Relaxed structures from a DFT study of an O vacancy near the interface of amorphous Al2O3 on amorphous InGaZn4O7

They can include metastable forms and reference structures, such as a clean host or a free molecule. Learned potentials proposed many of the starting structures, and made any amorphous part.

A periodic cell (Al52Ga11In11O154Zn44, charge +1, net moment 1 μB), relaxed in r2SCAN:
272
Lattice="11 0 0 0 11 0 0 0 25.5228" pbc="T T T"
O 2.202 0.304 0.044
Zn 3.578 4.386 0.049
Al 3.635 1.348 0.065
Zn 0.574 1.314 0.189
O 5.534 3.884 0.158
O 8.58 7.744 0.179
Al 10.693 4.573 0.359
Zn 2.265 6.93 0.376
Zn 10.536 7.901 0.435
Zn 5.102 8.644 0.371
Ga 6.677 0.492 0.495
In 7.581 5.819 0.644
O 7.023 9.723 0.581
O 3.223 8.813 0.808
Zn 8.668 2.291 1.411
O 6.037 7.199 1.416
O 2.996 5.57 1.479
O 3.968 1.881 1.726
O 10.458 1.543 1.84
O 6.914 1.345 2.114
O 7.816 3.978 2.051
O 0.882 7.581 2.113
In 7.76 8.447 2.121
In 5.779 3.182 2.215
O 10.86 4.461 2.159
Zn 4.482 6.54 2.351
Zn 1.348 5.694 2.614
O 8.731 6.613 2.608
Zn 2.369 8.866 2.638
Zn 10.73 10.881 2.799
Ga 3.057 0.921 3.045
O 9.546 9.363 2.956
O 1.683 10.649 3.069
Zn 0.355 2.763 3.167
O 4.99 4.908 3.264
Zn 10.467 7.66 3.532
In 8.967 4.811 3.648
O 3.803 7.871 3.642
O 6.95 9.556 3.666
Zn 6.326 0.59 3.822
O 2.176 2.404 3.835
O 4.419 10.966 3.818
O 5.502 2.523 4.336
In 3.562 3.826 4.43
O 1.97 5.371 4.495
Zn 5.263 8.936 4.458
Ga 8.655 10.002 4.604
O 10.229 3.329 4.729
O 10.287 0.149 4.804
Zn 5.742 5.755 4.863
O 0.932 8.331 4.856
O 9.986 6.25 5.085
Zn 2.61 7.251 5.084
Zn 1.028 10.292 5.199
O 7.568 5.002 5.277
O 7.665 0.425 5.351
O 6.364 7.372 5.615
Zn 4.313 0.532 5.68
In 0.385 4.77 5.808
O 8.943 8.607 5.774
Zn 9.439 1.573 5.896
Ga 8.146 6.841 5.928
O 4.567 4.618 6.051
O 2.454 0.258 6.15
In 6.458 3.225 6.155
O 5.035 9.749 6.22
In 10.765 7.921 6.609
O 3.275 7.713 6.829
Zn 6.643 10.784 6.904
O 5.412 1.459 7.011
O 8.209 2.466 7.131
Zn 1.53 1.465 7.209
Zn 5.389 8.148 7.27
O 0.789 9.513 7.427
Zn 2.887 9.595 7.365
O 0.601 6.122 7.476
O 10.706 1.503 7.598
O 8.77 6.901 7.748
Zn 4.647 5.093 7.941
O 6.226 4.032 8.164
Zn 2.373 6.824 8.238
O 6.744 9.585 8.418
Zn 9.671 2.885 8.541
O 5.559 6.726 8.549
Zn 4.269 1.213 8.56
Ga 1.874 3.897 8.551
Zn 0.001 10.793 8.628
O 2.564 2.192 8.746
Zn 6.989 2.362 8.776
Zn 7.252 5.621 8.866
O 3.832 10.346 8.909
Zn 10.19 5.744 8.969
O 3.083 5.128 9.099
In 8.347 8.503 9.183
O 8.748 4.486 9.341
O 0.331 3.983 9.47
O 9.499 10.157 9.694
O 5.687 1.404 9.922
O 2.344 7.755 9.856
O 8.54 2.059 10.062
Zn 5.693 10.235 10.069
O 1.165 0.019 10.205
O 10.404 7.177 10.25
O 7.502 7.079 10.433
Zn 5.496 7.278 10.403
In 2.837 9.634 10.678
Ga 8.546 0.4 10.83
In 2.123 1.72 10.968
Ga 8.396 3.693 11.111
Ga 1.052 7.294 11.051
O 4.753 8.857 11.234
O 6.571 3.929 11.331
Zn 3.445 5.12 11.253
O 7.175 10.361 11.336
Ga 5.387 2.493 11.373
O 3.668 3.189 11.384
Zn 0.381 4.428 11.435
Zn 10.78 10.025 11.416
O 3.462 0.336 11.805
O 9.572 4.961 11.839
Zn 8.947 6.969 11.761
O 1.683 5.797 12.03
O 4.914 6.152 11.954
O 1.181 8.852 12.023
O 9.782 0.467 12.17
O 0.722 2.684 12.167
O 9.391 8.682 12.634
Zn 6.448 5.318 12.779
O 8.43 2.651 12.863
Zn 4.724 7.869 12.985
Zn 7.722 9.592 13.024
O 5.614 1.65 13.104
Ga 10.169 2.018 13.145
Al 4.11 0.542 13.406
O 7.982 6.257 13.604
Zn 10.998 8.606 13.686
Zn 9.639 5.298 13.804
O 2.991 7.548 13.859
Al 1.988 6.087 14.02
Ga 7.1 2.43 14.108
Zn 1.573 2.694 14.145
Zn 4.317 3.266 14.113
O 6.334 8.343 14.099
O 2.725 4.44 14.198
O 0.193 6.686 14.196
O 3.192 1.675 14.286
O 6.181 4.085 14.335
O 4.22 9.995 14.324
O 0.199 1.256 14.409
O 10.495 3.732 14.379
O 7.196 10.666 14.592
O 1.23 9.633 14.825
Al 2.85 8.928 14.938
Al 7.562 7.333 14.976
Al 5.78 9.781 15.255
Al 0.361 0.006 15.55
O 7.797 1.906 15.753
O 9.061 7.823 15.829
O 1.782 6.007 15.948
O 9.706 10.425 15.944
Al 8.125 0.196 15.968
O 4.331 5.709 16
Al 0.15 6.73 16.03
Al 10.744 3.776 16.102
Al 2.934 4.467 16.134
Al 5.889 4.792 16.064
O 1.484 3.262 16.241
O 4.587 3.261 16.162
O 6.807 6.389 16.229
O 5.321 0.169 16.551
O 10.088 5.419 16.569
O 3.184 8.417 16.583
O 6.39 8.915 16.692
O 7.388 4.164 16.985
Al 9.729 8.974 16.968
O 0.902 0.537 17.056
Al 4.833 1.793 17.109
O 0.33 8.197 17.064
O 9.844 2.865 17.242
Al 3.529 6.506 17.42
Al 1.611 2.003 17.52
Al 7.955 2.536 17.528
Al 8.547 5.371 17.543
O 7.737 0.041 17.72
Al 6.429 7.469 17.797
Al 1.922 8.657 17.829
O 3.279 1.544 17.936
O 3.05 4.747 17.918
Al 6.083 10.258 17.975
O 6.162 2.34 18.206
O 5.039 6.551 18.436
O 7.792 6.612 18.566
O 2.432 7.208 18.632
O 9.474 9.439 18.668
O 2.219 10.042 18.839
O 1.091 2.948 18.916
O 8.781 1.914 19.108
Al 10.198 3.078 19.106
O 9.18 4.585 19.094
O 5.976 8.828 19.072
Al 8.942 0.151 19.243
Al 3.326 0.352 19.249
O 5.087 0.141 19.321
Al 2.506 4.188 19.472
Al 5.745 3.103 19.723
O 3.941 3.114 20.097
O 6.465 4.695 20.062
O 1.145 5.295 20.081
Al 5.202 5.935 20.087
O 0.732 8.411 20.148
Al 10.005 8.51 20.062
Al 8.194 5.628 20.155
O 10.681 0.254 20.265
Al 2.031 6.965 20.342
Al 1.189 10.144 20.424
O 9.344 6.998 20.47
O 3.579 5.587 20.643
Al 5.042 8.652 20.573
O 7.757 10.807 20.56
O 2.452 0.429 20.795
Al 6.104 0.349 20.852
O 10.542 3.031 20.949
O 3.312 8.345 20.99
O 5.901 2.07 21.151
O 5.864 7.167 21.192
Al 0.584 4.358 21.433
Al 10.753 1.428 21.673
O 9.53 9.188 21.652
O 5.303 9.994 21.665
Al 4.246 2.634 21.845
O 8.389 5.546 22.031
O 2.202 3.754 22.062
O 1.841 6.64 22.155
Al 9.043 7.297 22.196
Al 8.41 10.483 22.232
O 0.965 10.061 22.365
O 9.243 1.125 22.525
Al 3.297 5.338 22.515
Al 2.359 0.314 22.587
O 3.966 1.15 22.784
O 4.72 4.083 22.815
Al 2.98 8.072 22.763
O 6.848 0.322 23.016
O 1.072 1.607 22.956
O 10.808 4.805 22.98
O 7.645 7.933 23.014
Al 5.983 7.223 23.084
O 4.221 6.831 23.171
Al 8.975 4.575 23.34
O 10.447 7.492 23.293
O 7.567 3.379 23.396
Al 10.628 9.311 23.38
Al 5.08 10.575 23.392
Al 7.913 1.661 23.55
O 3.265 9.848 23.512
Al 0.829 6.354 23.671
Al 1.653 3.258 23.787
O 8.978 9.946 23.905
Al 6.053 4.216 23.985
O 2.296 5.09 24.109
O 5.767 8.872 24.095
O 6.543 5.879 24.21
O 1.952 7.858 24.251
Al 7.717 8.884 24.558
O 3.026 2.728 24.778
Al 2.139 9.559 25.036
O 5.063 0.414 25.103
O 0.405 3.152 25.126
O 9.09 4.73 25.127
O 0.313 9.543 25.1
O 8.046 1.48 25.277
O 0.357 6.139 25.447

A periodic cell (Al52Ga11In11O154Zn44, charge +2), relaxed in r2SCAN:
272
Lattice="11 0 0 0 11 0 0 0 25.5228" pbc="T T T"
O 2.193 0.308 0.022
Zn 0.574 1.335 0.141
Al 3.625 1.349 0.056
Zn 3.593 4.375 0.053
O 5.543 3.899 0.151
O 8.578 7.761 0.153
Zn 2.324 6.88 0.275
Al 10.677 4.594 0.36
Zn 10.533 7.907 0.442
Zn 5.093 8.652 0.351
Ga 6.662 0.487 0.481
In 7.558 5.83 0.635
O 7.007 9.721 0.565
O 3.211 8.798 0.769
Zn 8.668 2.258 1.385
O 6.004 7.22 1.389
O 3 5.576 1.465
O 3.958 1.882 1.719
O 10.476 1.556 1.818
O 7.825 3.919 2.032
O 6.908 1.321 2.1
In 7.757 8.441 2.093
In 5.791 3.167 2.196
O 10.859 4.471 2.166
O 0.877 7.591 2.15
Zn 4.485 6.534 2.345
O 8.606 6.553 2.513
Zn 1.365 5.708 2.58
Zn 2.405 8.851 2.583
Zn 10.724 10.873 2.711
O 9.568 9.342 2.938
Ga 3.08 0.921 3.05
O 1.696 10.639 3.017
Zn 0.381 2.765 3.155
O 4.99 4.893 3.237
In 8.945 4.804 3.585
Zn 10.535 7.723 3.574
O 3.807 7.875 3.634
O 6.982 9.566 3.638
Zn 6.324 0.597 3.826
O 4.422 10.959 3.836
O 2.187 2.382 3.879
O 5.528 2.523 4.309
In 3.604 3.799 4.449
Zn 5.312 8.907 4.418
O 1.995 5.367 4.492
Ga 8.678 10.015 4.57
O 10.329 0.164 4.749
O 10.293 3.365 4.749
Zn 5.806 5.713 4.81
O 9.928 6.345 4.961
O 0.949 8.34 4.959
Zn 1.088 10.307 5.009
Zn 2.647 7.258 5.088
O 7.712 0.443 5.311
O 7.619 4.966 5.265
O 6.398 7.349 5.536
Zn 4.315 0.424 5.731
In 0.314 4.919 5.674
O 8.951 8.672 5.806
Zn 9.477 1.539 5.883
Ga 8.171 6.878 5.879
O 4.639 4.618 6.031
O 2.435 0.102 6.137
In 6.51 3.191 6.124
O 5.151 9.697 6.188
In 10.754 7.983 6.692
O 3.285 7.664 6.856
Zn 6.73 10.746 6.88
O 5.516 1.397 6.961
Zn 1.561 1.452 7.106
O 8.28 2.441 7.116
Zn 5.367 8.107 7.222
O 0.622 6.06 7.388
Zn 2.769 9.507 7.393
O 10.772 1.483 7.61
O 8.84 6.895 7.695
O 0.785 9.39 7.738
Zn 4.758 5.088 7.905
O 2.878 2.428 8.033
O 6.343 4.023 8.143
Zn 2.38 6.698 8.236
Zn 4.276 1.145 8.471
Zn 9.73 2.837 8.532
O 5.698 6.723 8.482
O 6.83 9.656 8.47
Zn 7.02 2.288 8.706
Zn 0.051 10.853 8.737
Zn 7.412 5.594 8.777
O 3.836 10.297 8.829
Zn 10.408 5.648 8.974
In 8.4 8.489 9.133
O 3.289 5.199 9.176
Ga 2.412 3.606 9.3
O 8.926 4.451 9.329
O 0.643 3.957 9.552
O 5.677 1.41 9.848
O 9.524 10.147 9.767
O 2.375 7.671 9.865
O 8.55 2.049 10.057
Zn 5.711 10.235 10.081
O 10.443 7.112 10.244
O 1.229 0.093 10.325
Zn 5.594 7.228 10.35
O 7.579 7.042 10.38
In 2.867 9.589 10.581
Ga 8.533 0.401 10.852
O 3.46 3.154 10.965
Ga 8.385 3.674 11.093
Ga 1.063 7.299 11.066
Ga 5.302 2.521 11.239
Zn 3.451 5.36 11.219
O 4.789 8.776 11.155
O 6.533 3.919 11.301
Zn 0.356 4.455 11.448
O 7.116 10.466 11.422
Zn 10.753 9.992 11.457
O 3.726 0.216 11.648
In 2.059 1.519 11.604
Zn 8.963 6.95 11.744
O 9.532 4.95 11.875
O 4.984 6.153 11.984
O 1.196 8.858 12.024
O 1.699 5.816 12.076
O 9.746 0.434 12.228
O 0.547 2.737 12.256
O 9.388 8.65 12.662
Zn 6.482 5.271 12.805
O 8.355 2.638 12.86
Zn 4.78 7.904 12.948
Zn 7.755 9.655 13.047
O 5.5 1.795 13.076
Ga 10.064 2.005 13.207
Al 4.169 0.517 13.301
O 2.911 1.684 13.633
O 7.965 6.268 13.628
Zn 0 8.567 13.715
Zn 9.639 5.333 13.837
O 3.056 7.567 13.873
Ga 7.056 2.422 14.13
Zn 4.25 3.251 14.053
Al 2.046 6.105 14.056
O 6.352 8.433 14.095
O 2.682 4.424 14.208
Zn 1.411 2.803 14.255
O 0.257 6.663 14.272
O 4.216 10.08 14.342
O 6.156 4.075 14.403
O 0.13 1.271 14.459
O 10.391 3.746 14.481
O 7.152 10.791 14.581
O 1.228 9.655 14.798
Al 2.859 8.967 14.929
Al 7.589 7.414 14.954
Al 5.783 9.837 15.283
Al 0.327 10.992 15.561
O 7.786 1.957 15.772
O 9.091 7.823 15.813
O 9.665 10.423 15.943
Al 8.108 0.24 15.987
O 4.193 2.917 15.965
Al 6.042 4.938 16.027
O 1.91 6.033 16.018
O 4.377 5.51 16.053
Al 0.255 6.721 16.105
Al 10.684 3.78 16.191
Al 2.959 4.322 16.169
O 6.739 6.54 16.182
O 1.41 3.244 16.288
O 5.28 0.161 16.586
O 3.21 8.47 16.565
O 10.176 5.449 16.689
O 6.5 9.006 16.7
O 7.449 4.256 16.971
Al 9.728 8.971 16.97
O 0.886 0.51 17.065
Al 4.73 1.756 17.132
O 0.356 8.234 17.066
O 9.786 2.87 17.32
Al 3.483 6.408 17.402
Al 1.557 1.976 17.589
Al 7.904 2.564 17.551
Al 8.633 5.393 17.638
O 7.72 0.157 17.741
Al 6.409 7.521 17.785
Al 1.966 8.675 17.827
O 3.053 4.658 17.95
O 3.218 1.53 18.022
Al 6.095 10.308 18.005
O 6.066 2.466 18.122
O 5.013 6.568 18.399
O 7.77 6.638 18.547
O 2.412 7.186 18.602
O 9.442 9.468 18.656
O 2.243 10.034 18.872
O 1.032 2.939 18.962
O 5.919 8.854 19.048
O 8.691 1.969 19.185
Al 10.144 3.087 19.183
O 9.169 4.617 19.176
O 5.114 0.209 19.341
Al 8.925 0.196 19.261
Al 3.337 0.344 19.312
Al 2.479 4.168 19.52
Al 5.705 3.126 19.712
O 6.43 4.719 20.049
O 3.917 3.105 20.137
O 1.112 5.303 20.073
Al 5.164 5.956 20.054
O 0.705 8.42 20.139
Al 9.976 8.537 20.055
Al 8.132 5.664 20.19
O 10.665 0.285 20.256
Al 2.001 6.968 20.322
Al 1.17 10.149 20.433
O 9.288 7.037 20.465
O 3.551 5.589 20.63
Al 5.013 8.663 20.564
O 7.745 10.792 20.558
O 2.425 0.435 20.822
Al 6.116 0.373 20.905
O 10.51 3.049 21.006
O 3.284 8.346 20.97
O 5.92 2.107 21.145
O 5.843 7.179 21.165
Al 0.548 4.396 21.446
Al 10.748 1.436 21.695
O 9.532 9.21 21.654
O 5.265 10.005 21.651
Al 4.277 2.636 21.863
O 8.36 5.579 22.043
O 2.158 3.793 22.069
O 1.814 6.647 22.142
Al 9.024 7.326 22.195
Al 8.401 10.486 22.229
O 0.935 10.087 22.373
O 9.229 1.127 22.521
Al 3.275 5.353 22.509
Al 2.344 0.328 22.606
Al 2.953 8.084 22.741
O 3.964 1.156 22.784
O 4.703 4.098 22.821
O 6.819 0.344 22.967
O 1.064 1.622 22.982
O 10.779 4.853 22.988
O 7.618 7.973 22.986
Al 5.963 7.244 23.065
O 4.199 6.851 23.152
Al 8.956 4.6 23.344
O 10.419 7.515 23.298
O 7.555 3.398 23.389
Al 10.606 9.331 23.389
Al 5.054 10.571 23.385
Al 7.893 1.677 23.527
O 3.243 9.855 23.498
Al 0.794 6.377 23.661
Al 1.648 3.283 23.791
O 8.956 9.967 23.904
Al 6.047 4.24 23.976
O 2.297 5.119 24.121
O 5.745 8.89 24.076
O 6.526 5.905 24.195
O 1.918 7.878 24.223
Al 7.704 8.893 24.547
O 3.019 2.736 24.775
Al 2.117 9.563 25.024
O 5.049 0.414 25.091
O 0.398 3.182 25.122
O 9.076 4.748 25.127
O 0.293 9.558 25.112
O 8.023 1.474 25.251
O 0.357 6.158 25.455

A periodic cell (Al52Ga11In11O154Zn44, charge +1, net moment 1 μB), relaxed in r2SCAN:
272
Lattice="11 0 0 0 11 0 0 0 25.5228" pbc="T T T"
Al 3.627 1.351 0.042
Zn 3.569 4.395 0.047
Zn 0.564 1.327 0.143
O 5.524 3.896 0.149
O 8.566 7.737 0.158
Al 10.684 4.58 0.352
Zn 2.232 6.941 0.388
Zn 5.091 8.634 0.372
Ga 6.657 0.481 0.498
Zn 10.515 7.9 0.461
O 7.007 9.712 0.572
In 7.564 5.803 0.656
O 3.212 8.824 0.794
Zn 8.652 2.275 1.396
O 6.016 7.195 1.406
O 2.987 5.576 1.463
O 3.957 1.87 1.704
O 10.453 1.529 1.785
O 7.798 3.953 2.024
O 6.902 1.332 2.107
O 10.872 4.45 2.141
O 0.895 7.568 2.125
In 7.761 8.425 2.105
In 5.765 3.172 2.208
Zn 4.47 6.528 2.352
Zn 1.36 5.668 2.628
O 8.683 6.566 2.554
Zn 2.394 8.854 2.633
Zn 10.72 10.857 2.71
O 9.576 9.314 2.915
Ga 3.076 0.924 3.046
O 1.691 10.648 3.003
Zn 0.352 2.736 3.143
O 4.965 4.888 3.247
In 8.968 4.782 3.613
Zn 10.506 7.647 3.561
O 3.811 7.87 3.642
O 6.981 9.565 3.629
Zn 6.319 0.598 3.836
O 2.175 2.384 3.849
O 4.416 10.958 3.832
O 5.505 2.522 4.31
Zn 5.315 8.904 4.423
In 3.563 3.815 4.476
O 1.984 5.369 4.498
O 10.159 3.266 4.642
Ga 8.687 9.996 4.562
O 10.316 0.138 4.731
Zn 5.787 5.726 4.807
O 0.964 8.352 4.889
O 9.998 6.248 5.027
Zn 1.077 10.316 5.034
Zn 2.627 7.227 5.094
O 7.714 0.428 5.298
O 7.595 4.976 5.258
O 6.399 7.356 5.531
Zn 4.291 0.432 5.729
Zn 9.453 1.586 5.804
In 0.368 4.713 5.807
O 8.974 8.615 5.754
Ga 8.178 6.838 5.871
O 4.641 4.622 6.042
O 2.404 0.177 6.142
In 6.483 3.205 6.124
O 5.156 9.717 6.184
In 10.788 7.932 6.625
O 3.28 7.696 6.848
Zn 6.728 10.773 6.875
O 5.496 1.409 6.961
Zn 1.523 1.657 6.973
O 8.238 2.425 7.097
Zn 5.34 8.111 7.201
O 0.635 6.14 7.447
Zn 2.741 9.548 7.374
O 10.752 1.488 7.577
O 8.789 6.88 7.697
O 0.768 9.393 7.679
Zn 4.767 5.112 7.91
O 2.87 2.414 8.071
O 6.347 4.04 8.158
Zn 2.374 6.732 8.241
Zn 4.253 1.131 8.467
Zn 9.696 2.845 8.468
O 5.698 6.753 8.48
O 6.857 9.711 8.478
Zn 6.999 2.281 8.693
Zn 0.073 10.876 8.672
Zn 7.431 5.61 8.755
O 3.845 10.278 8.819
Zn 10.44 5.648 8.97
In 8.407 8.496 9.092
O 3.305 5.222 9.181
Ga 2.421 3.634 9.294
O 8.946 4.452 9.323
O 0.671 3.988 9.598
O 9.548 10.143 9.744
O 5.664 1.413 9.847
O 2.407 7.664 9.901
O 8.547 2.049 10.042
Zn 5.728 10.249 10.079
O 1.236 0.091 10.301
O 10.457 7.103 10.273
Zn 5.609 7.249 10.346
O 7.589 7.067 10.374
In 2.881 9.594 10.574
Ga 8.549 0.393 10.819
O 3.473 3.172 10.978
Ga 8.397 3.675 11.069
Ga 1.075 7.301 11.081
Ga 5.304 2.532 11.233
Zn 3.459 5.391 11.204
O 4.808 8.795 11.165
O 6.548 3.917 11.31
Zn 10.776 9.993 11.406
O 7.125 10.492 11.428
Zn 0.359 4.467 11.471
O 3.72 0.225 11.645
In 2.063 1.536 11.567
Zn 8.973 6.962 11.73
O 9.525 4.949 11.882
O 4.997 6.165 11.986
O 1.2 8.868 12.032
O 1.712 5.825 12.104
O 9.762 0.422 12.203
O 0.549 2.732 12.262
O 9.383 8.647 12.68
Zn 6.493 5.272 12.799
O 8.365 2.633 12.867
Zn 4.786 7.912 12.945
Zn 7.761 9.667 13.04
O 5.495 1.8 13.081
Ga 10.064 1.981 13.184
Al 4.158 0.529 13.296
O 2.896 1.692 13.626
O 7.962 6.27 13.639
Zn 0.005 8.585 13.705
Zn 9.638 5.345 13.835
O 3.066 7.577 13.884
Zn 4.246 3.25 14.047
Ga 7.059 2.419 14.128
Al 2.054 6.114 14.055
O 6.351 8.443 14.099
Zn 1.398 2.816 14.244
O 2.686 4.431 14.224
O 0.269 6.683 14.287
O 4.215 10.096 14.343
O 6.16 4.074 14.405
O 0.096 1.293 14.487
O 10.421 3.783 14.486
O 7.157 10.795 14.587
O 1.23 9.675 14.798
Al 2.86 8.984 14.928
Al 7.586 7.422 14.955
Al 5.782 9.843 15.28
Al 0.324 0.002 15.567
O 7.783 1.959 15.781
O 9.077 7.827 15.833
Al 8.109 0.242 15.995
O 4.193 2.911 15.964
Al 6.048 4.941 16.021
O 1.924 6.04 16.035
O 9.667 10.427 15.956
O 4.382 5.503 16.066
Al 0.271 6.728 16.112
Al 10.696 3.795 16.194
Al 2.964 4.316 16.171
O 6.733 6.546 16.183
O 1.416 3.244 16.296
O 5.282 0.164 16.591
O 3.211 8.496 16.564
O 10.19 5.462 16.708
O 6.482 9.005 16.703
O 7.457 4.267 16.97
Al 9.73 8.973 16.976
O 0.889 0.514 17.072
Al 4.733 1.758 17.133
O 0.361 8.242 17.069
O 9.79 2.886 17.32
Al 3.479 6.394 17.411
Al 7.91 2.578 17.546
Al 1.563 1.979 17.594
Al 8.641 5.402 17.642
O 7.72 0.14 17.747
Al 6.404 7.519 17.784
Al 1.972 8.682 17.825
O 3.223 1.528 18.028
O 3.053 4.648 17.96
Al 6.091 10.303 18.007
O 6.072 2.468 18.121
O 5.01 6.567 18.405
O 7.766 6.638 18.552
O 2.414 7.191 18.603
O 9.448 9.466 18.664
O 2.243 10.035 18.879
O 1.034 2.936 18.971
O 5.921 8.851 19.054
O 8.697 1.964 19.174
Al 10.145 3.087 19.181
O 9.165 4.617 19.18
O 5.117 0.206 19.349
Al 8.924 0.191 19.262
Al 3.34 0.343 19.32
Al 2.483 4.167 19.538
Al 5.71 3.117 19.715
O 6.43 4.712 20.049
O 3.924 3.094 20.14
O 1.108 5.309 20.071
Al 5.165 5.949 20.056
O 0.708 8.419 20.147
Al 9.979 8.536 20.063
Al 8.128 5.666 20.194
O 10.668 0.283 20.262
Al 2.001 6.972 20.325
Al 1.173 10.148 20.443
O 9.29 7.035 20.469
O 3.55 5.579 20.625
Al 5.018 8.652 20.569
O 7.752 10.79 20.565
O 2.432 0.426 20.831
Al 6.122 0.364 20.916
O 10.5 3.048 21.003
O 3.291 8.337 20.975
O 5.929 2.099 21.147
O 5.851 7.167 21.165
Al 0.538 4.398 21.442
Al 10.746 1.437 21.697
O 9.535 9.207 21.66
O 5.275 9.991 21.658
Al 4.287 2.624 21.865
O 2.152 3.788 22.044
O 8.355 5.576 22.044
O 1.819 6.649 22.143
Al 9.03 7.321 22.201
Al 8.406 10.48 22.24
O 0.939 10.08 22.382
O 9.231 1.122 22.532
Al 3.272 5.342 22.506
Al 2.346 0.32 22.617
O 3.972 1.145 22.784
O 4.704 4.091 22.815
Al 2.962 8.069 22.753
O 6.823 0.335 22.967
O 1.068 1.621 22.966
O 10.77 4.855 22.979
O 7.621 7.968 22.988
O 4.208 6.832 23.144
Al 5.969 7.228 23.072
Al 8.95 4.596 23.346
O 10.43 7.51 23.295
O 7.549 3.391 23.387
Al 10.612 9.322 23.401
Al 5.058 10.554 23.394
Al 7.89 1.672 23.536
O 3.252 9.839 23.495
Al 0.81 6.369 23.671
Al 1.651 3.277 23.778
O 8.958 9.954 23.914
Al 6.04 4.233 23.985
O 2.281 5.099 24.099
O 5.745 8.871 24.088
O 6.535 5.894 24.198
O 1.94 7.86 24.244
Al 7.7 8.881 24.558
O 3.03 2.741 24.758
Al 2.126 9.557 25.029
O 5.052 0.406 25.089
O 0.398 3.17 25.1
O 9.076 4.73 25.127
O 0.299 9.539 25.117
O 8.01 1.473 25.258
O 0.34 6.152 25.444
O 2.19 0.315 25.491
